Relaxed surfaces of HfSi (Cmcm)

Miller indices refer to the conventional cell with roughly a = 3.7 Å, b = 9.8 Å, c = 3.7 Å. A slab's termination, or an adsorbate's site, needn't be the most stable one. Unless it was free, the lattice is the bulk crystal's, which may come from another functional.

A (112) slab (14 Hf and 14 Si atoms), relaxed in r2SCAN:
28
Lattice="5.2356 0 0 -2.6278 7.8552 0 0 0 26.0035" pbc="T T F"
Hf 1.407 0.06 7.758
Si 1.422 7.02 7.848
Si 1.448 2.629 8.07
Hf 3.965 1.759 8.734
Hf 2.628 4.847 9.18
Si -0.039 4.025 9.421
Si 2.664 7.418 9.897
Hf -0.015 6.584 10.279
Hf 1.33 1.783 10.771
Si 3.856 0.939 11.254
Si 1.345 4.367 11.481
Hf 3.894 3.549 11.924
Hf 2.639 6.571 12.425
Si -0.074 5.739 12.865
Si 0.074 1.334 13.138
Hf 2.596 0.502 13.578
Hf 1.341 3.524 14.08
Si 3.89 2.705 14.522
Si 1.38 6.134 14.749
Hf -1.33 5.29 15.232
Hf 0.015 0.489 15.725
Si -0.056 7.51 16.106
Si 0.039 3.048 16.582
Hf 2.607 2.226 16.824
Hf 1.271 5.314 17.269
Si -1.448 4.444 17.933
Si 3.814 0.052 18.155
Hf -1.407 7.013 18.246
